Relaxed structures from a DFT study of F at the coincidence interface of Rh(111) with Ti(0001)

They can include metastable forms and reference structures, such as a clean host or a free molecule. Learned potentials proposed many of the starting structures, and made any amorphous part.

A periodic cell (FRh95Ti52), relaxed in r2SCAN with the first 29 atoms held:
148
Lattice="10.749 0 0 -5.3745 9.3089 0 -5.3745 3.103 22.1486" pbc="T T T"
Ti -4.969 7.659 18.939
Ti -3.785 2.795 19.011
Ti -0.864 3.446 18.991
Ti 2.001 4.011 18.991
Ti 4.849 4.749 19.002
Ti -2.893 5.594 19.023
Ti 0.08 6.21 18.991
Ti 2.954 6.893 19.023
Ti -1.983 8.308 19.002
Ti 0.976 9.065 19.011
Ti -7.024 9.92 19.002
Ti -4.219 10.489 19.023
Ti -1.349 11.116 19.011
Rh 0.406 4.556 21.026
Rh -6.277 6.887 21.047
Rh -3.647 6.912 21.047
Rh -4.983 9.177 21.047
Rh -2.258 4.454 21.055
Rh -4.87 4.568 21.092
Rh 3.139 4.638 21.051
Rh -1.033 6.882 21.051
Rh 1.65 6.914 21.055
Rh -7.695 9.118 21.092
Rh -2.342 9.29 21.092
Rh -6.264 11.456 21.051
Rh -3.549 11.609 21.055
Rh 0.303 9.237 21.178
Rh -8.971 11.435 21.178
Rh -0.864 11.614 21.178
Rh 1.772 0.689 1.221
Rh 4.449 0.706 1.196
Rh 7.118 0.74 1.192
Rh 9.81 0.75 1.22
Rh 0.413 3.04 1.191
Rh 3.085 3.02 1.189
Rh 5.749 3.037 1.191
Rh 8.438 3.056 1.198
Rh -0.949 5.36 1.191
Rh 1.735 5.383 1.191
Rh 4.389 5.36 1.222
Rh 7.08 5.363 1.217
Rh -2.256 7.676 1.226
Rh 0.421 7.712 1.192
Rh 3.093 7.736 1.218
Rh 5.772 7.698 1.257
Rh -0.951 2.305 3.386
Rh 1.742 2.285 3.387
Rh 4.421 2.286 3.387
Rh 7.108 2.3 3.38
Rh -2.297 4.619 3.386
Rh 0.397 4.617 3.389
Rh 3.069 4.613 3.392
Rh 5.752 4.616 3.393
Rh -3.634 6.939 3.404
Rh -0.933 6.938 3.39
Rh 1.742 6.948 3.399
Rh 4.415 6.946 3.406
Rh -4.976 9.276 3.401
Rh -2.277 9.26 3.399
Rh 0.405 9.273 3.388
Rh 3.082 9.287 3.394
Rh 0.389 1.543 5.552
Rh 3.096 1.535 5.576
Rh 5.777 1.545 5.56
Rh 8.444 1.544 5.575
Rh -0.952 3.854 5.578
Rh 1.742 3.859 5.575
Rh 4.429 3.867 5.578
Rh 7.11 3.864 5.574
Rh -2.295 6.173 5.564
Rh 0.382 6.181 5.583
Rh 3.067 6.196 5.586
Rh 5.76 6.197 5.577
Rh -3.63 8.52 5.572
Rh -0.952 8.514 5.585
Rh 1.719 8.522 5.586
Rh 4.41 8.533 5.573
Rh -5.008 7.791 7.724
Rh -6.328 10.112 7.748
Rh -2.295 3.114 7.777
Rh 0.415 3.111 7.755
Rh 3.101 3.126 7.754
Rh 5.762 3.121 7.771
Rh -3.655 5.439 7.761
Rh -0.955 5.405 7.756
Rh 1.728 5.427 7.792
Rh 4.403 5.458 7.771
Rh 0.375 7.728 7.777
Rh -2.307 7.774 7.802
Rh 3.043 7.771 7.773
Rh -3.597 10.103 7.762
Rh -0.955 10.061 7.814
Rh 1.724 10.088 7.774
Rh -3.74 7.044 9.913
Rh -4.944 9.414 9.941
Rh 1.849 2.347 9.968
Rh 4.49 2.307 10.043
Rh -0.934 2.367 10.037
Rh -1.023 6.922 9.993
Rh 4.372 7.136 10.019
Ti -2.281 9.337 9.975
Rh 0.358 9.29 10.047
Rh 7.093 2.351 10.071
Rh -2.394 4.65 10.057
Rh 0.397 4.637 10.102
Rh 3.084 4.735 10.085
Rh 5.719 4.715 10.091
Rh 1.671 7.008 10.099
Rh 3.076 9.424 10.059
Ti 0.749 2.654 12.047
Ti 3.599 3.262 12.037
Ti -1.164 4.889 12.102
Ti 4.553 6.068 12.102
Ti -3.232 6.902 12.107
Ti -0.258 7.744 12.086
Ti 2.531 8.325 12.107
Ti -5.471 8.916 12.099
Ti 0.522 10.58 12.13
Ti -2.05 1.95 12.151
Ti -4.07 4.044 12.166
Ti 1.675 5.497 12.16
F -2.136 8.627 12.299
Ti -3.678 2.491 14.444
Ti -0.791 3.258 14.392
Ti 2.076 3.862 14.369
Ti 4.921 4.587 14.379
Ti -2.879 5.369 14.395
Ti -0.011 6.142 14.384
Ti 2.933 6.787 14.372
Ti -4.964 7.454 14.391
Ti -2.03 8.294 14.395
Ti 0.88 8.959 14.443
Ti -7.003 9.666 14.393
Ti -4.174 10.395 14.442
Ti -1.168 11.126 14.517
Ti -2.546 9.96 16.645
Ti 0.804 2.804 16.74
Ti 3.726 3.524 16.739
Ti -4.138 4.31 16.707
Ti -1.251 4.995 16.741
Ti 1.672 5.684 16.73
Ti -6.202 6.361 16.703
Ti -3.265 7.144 16.678
Ti -0.414 7.876 16.729
Ti 2.532 8.509 16.707
Ti -5.4 9.279 16.692
Ti -7.459 11.422 16.739
Ti 0.433 10.706 16.78

A periodic cell (Rh96Ti52), relaxed in r2SCAN with the first 29 atoms held:
148
Lattice="10.749 0 0 -5.3745 9.3089 0 -5.3745 3.103 22.1486" pbc="T T T"
Ti -4.969 7.659 18.939
Ti -3.785 2.795 19.011
Ti -0.864 3.446 18.991
Ti 2.001 4.011 18.991
Ti 4.849 4.749 19.002
Ti -2.893 5.594 19.023
Ti 0.08 6.21 18.991
Ti 2.954 6.893 19.023
Ti -1.983 8.308 19.002
Ti 0.976 9.065 19.011
Ti -7.024 9.92 19.002
Ti -4.219 10.489 19.023
Ti -1.349 11.116 19.011
Rh 0.406 4.556 21.026
Rh -6.277 6.887 21.047
Rh -3.647 6.912 21.047
Rh -4.983 9.177 21.047
Rh -2.258 4.454 21.055
Rh -4.87 4.568 21.092
Rh 3.139 4.638 21.051
Rh -1.033 6.882 21.051
Rh 1.65 6.914 21.055
Rh -7.695 9.118 21.092
Rh -2.342 9.29 21.092
Rh -6.264 11.456 21.051
Rh -3.549 11.609 21.055
Rh 0.303 9.237 21.178
Rh -8.971 11.435 21.178
Rh -0.864 11.614 21.178
Rh 1.768 0.686 1.22
Rh 4.445 0.702 1.195
Rh 7.114 0.736 1.194
Rh 9.806 0.748 1.222
Rh 0.409 3.037 1.192
Rh 3.081 3.017 1.188
Rh 5.745 3.033 1.19
Rh 8.434 3.052 1.199
Rh -0.953 5.356 1.191
Rh 1.732 5.379 1.192
Rh 4.386 5.356 1.222
Rh 7.077 5.358 1.218
Rh -2.26 7.672 1.226
Rh 0.417 7.708 1.193
Rh 3.089 7.732 1.22
Rh 5.769 7.694 1.258
Rh -0.956 2.301 3.389
Rh 1.737 2.28 3.387
Rh 4.416 2.28 3.382
Rh 7.101 2.296 3.383
Rh -2.303 4.614 3.387
Rh 0.39 4.612 3.393
Rh 3.063 4.607 3.394
Rh 5.748 4.608 3.393
Rh -3.639 6.932 3.405
Rh -0.94 6.93 3.392
Rh 1.734 6.943 3.399
Rh 4.409 6.94 3.407
Rh -4.981 9.27 3.399
Rh -2.283 9.253 3.399
Rh 0.397 9.266 3.39
Rh 3.075 9.281 3.396
Rh 0.383 1.538 5.551
Rh 3.088 1.528 5.572
Rh 5.766 1.536 5.561
Rh 8.435 1.539 5.571
Rh -0.959 3.847 5.586
Rh 1.732 3.852 5.579
Rh 4.42 3.857 5.579
Rh 7.102 3.854 5.583
Rh -2.304 6.162 5.57
Rh 0.371 6.175 5.587
Rh 3.059 6.189 5.583
Rh 5.753 6.185 5.575
Rh -3.637 8.509 5.573
Rh -0.965 8.503 5.587
Rh 1.709 8.516 5.585
Rh 4.403 8.524 5.569
Rh -5.014 7.772 7.72
Rh -6.343 10.107 7.726
Rh -3.61 10.089 7.749
Rh -2.301 3.106 7.786
Rh 0.411 3.104 7.775
Rh 3.08 3.116 7.758
Rh 5.748 3.107 7.775
Rh -3.666 5.428 7.769
Rh -0.965 5.407 7.777
Rh 1.713 5.425 7.783
Rh 4.39 5.452 7.767
Rh 0.358 7.723 7.781
Rh -2.322 7.752 7.814
Rh 3.029 7.764 7.764
Rh -0.969 10.051 7.801
Rh 1.714 10.081 7.776
Rh -4.974 9.385 9.857
Rh 1.84 2.31 10.006
Rh 4.481 2.306 10.001
Rh -2.394 4.641 10.049
Rh -3.766 7.025 9.979
Rh 4.356 7.128 10.008
Ti -2.281 9.289 10.008
Rh 0.356 9.292 10.037
Rh 3.078 9.429 10.044
Rh 7.08 2.346 10.099
Rh -0.926 2.356 10.063
Rh 0.397 4.638 10.097
Rh 3.073 4.736 10.063
Rh 5.701 4.684 10.076
Rh -1.056 6.946 10.061
Rh 1.658 7.016 10.093
Ti 3.682 3.361 12.03
Ti -2.057 1.973 12.148
Ti 0.766 2.719 12.09
Ti -1.143 4.912 12.089
Ti 4.632 6.139 12.094
Ti -3.114 7.044 12.142
Ti -0.253 7.792 12.133
Ti 2.577 8.347 12.088
Ti -5.328 9.007 12.077
Ti 0.447 10.582 12.125
Ti -4.029 4.129 12.155
Ti 1.705 5.536 12.15
Rh -2.582 10.172 12.565
Ti -3.691 2.514 14.428
Ti -0.805 3.273 14.394
Ti 2.103 3.873 14.36
Ti 4.953 4.609 14.387
Ti -2.847 5.386 14.393
Ti 0.011 6.115 14.386
Ti 2.951 6.795 14.369
Ti -4.958 7.466 14.381
Ti -2.028 8.355 14.386
Ti 0.954 8.968 14.429
Ti -6.983 9.671 14.382
Ti -4.168 10.375 14.453
Ti -1.169 11.086 14.475
Ti 0.804 2.823 16.743
Ti 3.736 3.524 16.737
Ti -4.12 4.314 16.705
Ti -1.244 5.005 16.743
Ti 1.685 5.685 16.725
Ti -6.187 6.37 16.699
Ti -3.265 7.156 16.677
Ti -0.393 7.879 16.723
Ti 2.543 8.516 16.711
Ti -5.405 9.265 16.699
Ti -2.52 9.98 16.704
Ti -7.454 11.419 16.729
Ti 0.439 10.712 16.774

A slab (FRh96Ti52, net moment 15.3 μB), relaxed in r2SCAN with the first 29 atoms held:
149
Lattice="10.749 0 0 -5.3745 9.3089 0 0 0 32.92" pbc="T T F"
Ti 9.1 0.612 13.345
Ti -0.865 3.447 13.334
Ti 2.001 4.011 13.334
Ti 4.849 4.749 13.345
Ti 0.08 6.211 13.334
Ti 5.78 7.66 13.281
Ti -1.983 8.309 13.345
Ti 1.156 1.181 13.366
Ti 4.026 1.808 13.354
Ti 6.964 2.796 13.354
Ti -2.893 5.595 13.366
Ti 2.954 6.894 13.366
Ti 0.976 9.066 13.354
Rh -0.889 2.148 15.394
Rh 1.826 2.3 15.398
Rh -2.259 4.455 15.398
Rh 0.405 4.557 15.369
Rh 3.139 4.639 15.394
Rh 5.879 4.569 15.435
Rh -3.647 6.913 15.39
Rh -1.033 6.882 15.394
Rh 1.649 6.914 15.398
Rh 4.472 6.888 15.39
Rh 3.054 9.119 15.435
Rh -4.983 9.178 15.39
Rh -2.342 9.291 15.435
Rh 7.153 2.127 15.521
Rh 4.511 2.305 15.521
Rh 0.302 9.237 15.521
F 4.126 8.139 5.256
Ti 10.737 0.015 6.443
Ti 4.53 6.47 6.443
Ti 2.481 8.623 6.443
Ti 2.876 0.731 6.508
Ti 5.789 1.444 6.531
Ti 0.805 2.851 6.529
Ti 3.715 3.601 6.532
Ti 6.572 4.34 6.505
Ti -1.242 5.04 6.523
Ti -0.372 7.917 6.53
Ti 8.643 2.254 6.613
Ti 1.596 5.696 6.613
Ti -3.24 7.165 6.592
Ti 9.098 0.483 8.649
Ti 2.902 6.98 8.649
Ti 5.751 7.662 8.64
Ti 1.217 1.172 8.67
Ti 4.122 1.908 8.69
Ti 6.946 2.683 8.722
Ti -0.788 3.403 8.722
Ti 2.07 4.022 8.719
Ti 4.93 4.834 8.672
Ti -2.91 5.44 8.699
Ti -0.068 6.258 8.723
Ti -2.03 8.407 8.702
Ti 0.879 9.097 8.693
Ti 10.713 0.031 11.042
Ti 4.539 6.441 11.042
Ti -3.29 7.198 11.042
Ti 2.828 0.73 11.066
Ti 5.772 1.443 11.117
Ti 8.638 2.177 11.079
Ti 0.801 2.856 11.098
Ti 3.738 3.567 11.089
Ti 6.607 4.376 11.071
Ti -1.258 5.064 11.1
Ti 1.676 5.742 11.082
Ti -0.391 7.932 11.095
Ti 2.517 8.581 11.053
Rh 8.499 1.429 17.714
Rh 0.43 1.467 17.683
Rh 3.104 1.491 17.711
Rh 5.782 1.454 17.75
Rh -0.917 3.766 17.689
Rh 1.753 3.805 17.689
Rh 4.444 3.82 17.715
Rh 7.153 3.753 17.712
Rh -2.28 6.082 17.683
Rh 0.385 6.098 17.689
Rh 3.072 6.122 17.683
Rh 5.794 6.108 17.684
Rh -3.629 8.447 17.683
Rh -0.973 8.421 17.715
Rh 1.714 8.425 17.712
Rh 4.431 8.426 17.683
Rh 1.757 0.681 19.882
Rh 4.431 0.679 19.899
Rh 7.127 0.671 19.898
Rh 9.826 0.669 19.881
Rh 0.417 3.003 19.879
Rh 3.101 3.021 19.887
Rh 5.787 3.009 19.899
Rh 8.48 2.991 19.888
Rh -0.942 5.325 19.879
Rh 1.747 5.341 19.879
Rh 4.439 5.348 19.88
Rh 7.125 5.326 19.882
Rh -2.295 7.653 19.881
Rh 0.39 7.657 19.888
Rh 3.089 7.663 19.881
Rh 5.782 7.66 19.878
Rh -0.931 2.23 22.083
Rh 1.752 2.23 22.083
Rh 4.438 2.232 22.089
Rh 7.129 2.229 22.089
Rh -2.278 4.556 22.083
Rh 0.408 4.557 22.078
Rh 3.093 4.56 22.083
Rh 5.782 4.562 22.087
Rh -3.624 6.884 22.085
Rh -0.937 6.88 22.083
Rh 1.751 6.883 22.083
Rh 4.44 6.885 22.085
Rh -4.966 9.21 22.085
Rh -2.283 9.208 22.087
Rh 0.407 9.208 22.088
Rh 3.1 9.209 22.086
Rh 0.408 1.452 24.266
Rh 3.093 1.453 24.265
Rh 5.781 1.454 24.264
Rh 8.47 1.453 24.264
Rh -0.937 3.78 24.264
Rh 1.75 3.782 24.264
Rh 4.437 3.783 24.264
Rh 7.124 3.782 24.265
Rh -2.283 6.107 24.266
Rh 0.405 6.108 24.264
Rh 3.094 6.11 24.266
Rh 5.78 6.11 24.269
Rh -3.625 8.434 24.269
Rh -0.939 8.434 24.265
Rh 1.751 8.435 24.265
Rh 4.438 8.435 24.269
Rh 1.756 0.677 26.422
Rh 4.442 0.677 26.419
Rh 7.129 0.679 26.419
Rh 9.817 0.68 26.421
Rh 0.412 3.006 26.419
Rh 3.098 3.005 26.419
Rh 5.784 3.005 26.419
Rh 8.473 3.005 26.419
Rh -0.933 5.33 26.418
Rh 1.753 5.333 26.419
Rh 4.439 5.333 26.421
Rh 7.127 5.331 26.422
Rh -2.276 7.657 26.421
Rh 0.41 7.659 26.419
Rh 3.097 7.662 26.422
Rh 5.785 7.66 26.424

A slab (FRh96Ti52, net moment 15.8 μB), relaxed in r2SCAN with the first 29 atoms held:
149
Lattice="10.749 0 0 -5.3745 9.3089 0 0 0 32.92" pbc="T T F"
Ti 9.1 0.612 13.345
Ti -0.865 3.447 13.334
Ti 2.001 4.011 13.334
Ti 4.849 4.749 13.345
Ti 0.08 6.211 13.334
Ti 5.78 7.66 13.281
Ti -1.983 8.309 13.345
Ti 1.156 1.181 13.366
Ti 4.026 1.808 13.354
Ti 6.964 2.796 13.354
Ti -2.893 5.595 13.366
Ti 2.954 6.894 13.366
Ti 0.976 9.066 13.354
Rh -0.889 2.148 15.394
Rh 1.826 2.3 15.398
Rh -2.259 4.455 15.398
Rh 0.405 4.557 15.369
Rh 3.139 4.639 15.394
Rh 5.879 4.569 15.435
Rh -3.647 6.913 15.39
Rh -1.033 6.882 15.394
Rh 1.649 6.914 15.398
Rh 4.472 6.888 15.39
Rh 3.054 9.119 15.435
Rh -4.983 9.178 15.39
Rh -2.342 9.291 15.435
Rh 7.153 2.127 15.521
Rh 4.511 2.305 15.521
Rh 0.302 9.237 15.521
F 5.78 7.658 5.16
Ti 4.583 6.49 6.434
Ti -3.358 7.213 6.436
Ti 5.361 9.28 6.433
Ti 5.779 1.454 6.503
Ti 8.697 2.171 6.511
Ti 0.776 2.874 6.527
Ti 3.697 3.624 6.511
Ti -1.239 5.077 6.527
Ti 1.675 5.72 6.527
Ti -0.433 7.876 6.512
Ti 2.933 0.767 6.611
Ti 6.609 4.261 6.611
Ti 2.421 8.64 6.611
Ti 9.139 0.524 8.684
Ti 1.189 1.193 8.672
Ti 4.176 1.985 8.712
Ti 7.04 2.576 8.712
Ti -0.877 3.395 8.691
Ti 2.05 4.028 8.692
Ti 4.904 4.829 8.683
Ti -2.9 5.559 8.673
Ti 0.038 6.246 8.692
Ti 2.924 6.916 8.673
Ti 5.777 7.66 8.676
Ti -2.08 8.318 8.685
Ti 0.745 9.11 8.712
Ti 10.719 0.034 11.05
Ti 2.836 0.722 11.052
Ti 5.779 1.454 11.122
Ti 8.645 2.175 11.092
Ti 0.791 2.863 11.091
Ti 3.723 3.575 11.092
Ti 6.617 4.369 11.051
Ti -1.255 5.069 11.09
Ti 1.679 5.738 11.091
Ti 4.54 6.441 11.05
Ti -3.294 7.195 11.05
Ti -0.403 7.921 11.092
Ti 2.511 8.58 11.051
Rh 8.499 1.429 17.715
Rh 0.43 1.467 17.683
Rh 3.104 1.491 17.711
Rh 5.782 1.454 17.749
Rh -0.917 3.767 17.689
Rh 1.753 3.805 17.689
Rh 4.444 3.82 17.715
Rh 7.153 3.754 17.712
Rh -2.28 6.082 17.683
Rh 0.385 6.098 17.689
Rh 3.072 6.122 17.683
Rh 5.794 6.108 17.684
Rh -3.629 8.447 17.683
Rh -0.973 8.421 17.715
Rh 1.714 8.425 17.711
Rh 4.431 8.426 17.683
Rh 1.757 0.681 19.882
Rh 4.431 0.679 19.899
Rh 7.127 0.671 19.898
Rh 9.826 0.669 19.881
Rh 0.417 3.003 19.879
Rh 3.101 3.021 19.888
Rh 5.787 3.009 19.899
Rh 8.48 2.991 19.888
Rh -0.943 5.325 19.879
Rh 1.747 5.341 19.879
Rh 4.439 5.348 19.88
Rh 7.125 5.326 19.882
Rh -2.295 7.653 19.881
Rh 0.39 7.657 19.888
Rh 3.089 7.663 19.881
Rh 5.782 7.66 19.878
Rh -0.931 2.23 22.083
Rh 1.752 2.23 22.083
Rh 4.438 2.232 22.089
Rh 7.129 2.229 22.089
Rh -2.279 4.556 22.083
Rh 0.408 4.556 22.078
Rh 3.093 4.56 22.083
Rh 5.782 4.562 22.087
Rh -3.624 6.883 22.085
Rh -0.937 6.88 22.083
Rh 1.751 6.883 22.083
Rh 4.439 6.885 22.085
Rh -4.966 9.21 22.085
Rh -2.283 9.208 22.087
Rh 0.406 9.208 22.088
Rh 3.1 9.209 22.086
Rh 0.408 1.452 24.267
Rh 3.093 1.453 24.266
Rh 5.781 1.454 24.265
Rh 8.47 1.453 24.264
Rh -0.937 3.78 24.264
Rh 1.75 3.782 24.264
Rh 4.437 3.783 24.265
Rh 7.124 3.782 24.265
Rh -2.283 6.107 24.266
Rh 0.405 6.108 24.264
Rh 3.094 6.11 24.266
Rh 5.78 6.109 24.269
Rh -3.625 8.434 24.27
Rh -0.939 8.434 24.265
Rh 1.751 8.435 24.265
Rh 4.438 8.435 24.269
Rh 1.756 0.677 26.422
Rh 4.442 0.677 26.419
Rh 7.128 0.679 26.419
Rh 9.817 0.68 26.421
Rh 0.412 3.005 26.419
Rh 3.098 3.005 26.419
Rh 5.784 3.005 26.419
Rh 8.472 3.005 26.419
Rh -0.933 5.33 26.419
Rh 1.753 5.333 26.419
Rh 4.439 5.333 26.421
Rh 7.127 5.331 26.422
Rh -2.276 7.657 26.421
Rh 0.41 7.659 26.419
Rh 3.097 7.661 26.422
Rh 5.785 7.66 26.424

A slab (FRh96Ti52, net moment 14.1 μB), relaxed in r2SCAN with the first 29 atoms held:
149
Lattice="10.749 0 0 -5.3745 9.3089 0 0 0 32.92" pbc="T T F"
Ti 9.1 0.612 13.345
Ti -0.865 3.447 13.334
Ti 2.001 4.011 13.334
Ti 4.849 4.749 13.345
Ti 0.08 6.211 13.334
Ti 5.78 7.66 13.281
Ti -1.983 8.309 13.345
Ti 1.156 1.181 13.366
Ti 4.026 1.808 13.354
Ti 6.964 2.796 13.354
Ti -2.893 5.595 13.366
Ti 2.954 6.894 13.366
Ti 0.976 9.066 13.354
Rh -0.889 2.148 15.394
Rh 1.826 2.3 15.398
Rh -2.259 4.455 15.398
Rh 0.405 4.557 15.369
Rh 3.139 4.639 15.394
Rh 5.879 4.569 15.435
Rh -3.647 6.913 15.39
Rh -1.033 6.882 15.394
Rh 1.649 6.914 15.398
Rh 4.472 6.888 15.39
Rh 3.054 9.119 15.435
Rh -4.983 9.178 15.39
Rh -2.342 9.291 15.435
Rh 7.153 2.127 15.521
Rh 4.511 2.305 15.521
Rh 0.302 9.237 15.521
Ti 10.73 0.024 6.503
Ti 2.888 0.735 6.499
Ti 5.779 1.454 6.528
Ti 8.659 2.181 6.525
Ti 0.81 2.888 6.525
Ti 3.709 3.585 6.524
Ti 6.602 4.317 6.499
Ti -1.245 5.04 6.524
Ti 1.647 5.744 6.525
Ti 4.541 6.457 6.503
Ti -3.31 7.19 6.503
Ti -0.407 7.905 6.524
Ti 2.473 8.619 6.499
Ti 9.085 0.504 8.677
Ti 1.242 1.202 8.671
Ti 4.119 1.907 8.696
Ti 7.001 2.664 8.696
Ti -0.842 3.361 8.694
Ti 2.062 4.076 8.694
Ti 4.947 4.792 8.676
Ti -2.92 5.508 8.671
Ti -0.008 6.233 8.694
Ti 2.89 6.96 8.672
Ti 5.778 7.66 8.666
Ti -2.071 8.374 8.676
Ti 0.841 9.098 8.696
Ti 10.715 0.035 11.051
Ti 2.834 0.72 11.065
Ti 5.779 1.453 11.115
Ti 8.638 2.178 11.088
Ti 0.798 2.865 11.091
Ti 3.724 3.568 11.088
Ti 6.616 4.372 11.064
Ti -1.257 5.063 11.09
Ti 1.675 5.743 11.091
Ti 4.541 6.437 11.051
Ti -3.291 7.199 11.051
Ti -0.398 7.926 11.088
Ti 2.514 8.579 11.065
Rh 8.499 1.429 17.714
Rh 0.43 1.467 17.683
Rh 3.104 1.492 17.71
Rh 5.781 1.454 17.749
Rh -0.918 3.768 17.689
Rh 1.754 3.805 17.69
Rh 4.444 3.82 17.714
Rh 7.152 3.753 17.712
Rh -2.279 6.081 17.682
Rh 0.384 6.097 17.688
Rh 3.072 6.122 17.682
Rh 5.794 6.108 17.684
Rh -3.63 8.447 17.684
Rh -0.973 8.423 17.716
Rh 1.714 8.425 17.712
Rh 4.431 8.426 17.682
Rh 1.758 0.681 19.884
Rh 4.431 0.68 19.899
Rh 7.126 0.672 19.9
Rh 9.826 0.669 19.88
Rh 0.419 3.001 19.88
Rh 3.102 3.021 19.888
Rh 5.786 3.009 19.899
Rh 8.478 2.989 19.889
Rh -0.943 5.325 19.861
Rh 1.75 5.34 19.88
Rh 4.439 5.347 19.882
Rh 7.122 5.326 19.883
Rh -2.296 7.656 19.882
Rh 0.39 7.66 19.889
Rh 3.089 7.663 19.881
Rh 5.781 7.66 19.878
Rh -0.931 2.233 22.082
Rh 1.747 2.235 22.086
Rh 4.437 2.232 22.082
Rh 7.133 2.234 22.091
Rh -2.272 4.559 22.077
Rh 0.401 4.561 22.073
Rh 3.086 4.562 22.085
Rh 5.788 4.563 22.089
Rh -3.622 6.882 22.084
Rh -0.938 6.873 22.077
Rh 1.748 6.882 22.082
Rh 4.439 6.885 22.083
Rh -4.966 9.21 22.084
Rh -2.282 9.202 22.09
Rh 0.404 9.203 22.091
Rh 3.1 9.209 22.085
Rh 0.407 1.451 24.262
Rh 3.093 1.454 24.252
Rh 5.78 1.455 24.25
Rh 8.471 1.452 24.26
Rh -0.938 3.781 24.255
Rh 1.772 3.769 24.307
Rh 4.436 3.783 24.25
Rh 7.103 3.77 24.305
Rh -2.282 6.107 24.257
Rh 0.404 6.109 24.255
Rh 3.094 6.111 24.261
Rh 5.779 6.111 24.265
Rh -3.627 8.434 24.265
Rh 1.752 8.436 24.261
Rh 4.438 8.435 24.266
Rh -0.939 8.46 24.306
Rh 4.442 0.64 26.433
Rh 1.731 0.663 26.41
Rh 7.154 0.664 26.407
Rh 9.817 0.681 26.42
Rh 0.398 3.008 26.417
Rh 3.064 3.025 26.434
Rh 5.817 3.024 26.431
Rh 8.485 3.005 26.418
Rh -0.933 5.331 26.411
Rh 1.745 5.344 26.417
Rh 7.134 5.342 26.421
Rh 4.438 5.363 26.41
Rh -2.282 7.645 26.419
Rh 0.415 7.647 26.419
Rh 3.096 7.662 26.42
Rh 5.786 7.66 26.422
F 4.434 2.226 27.994
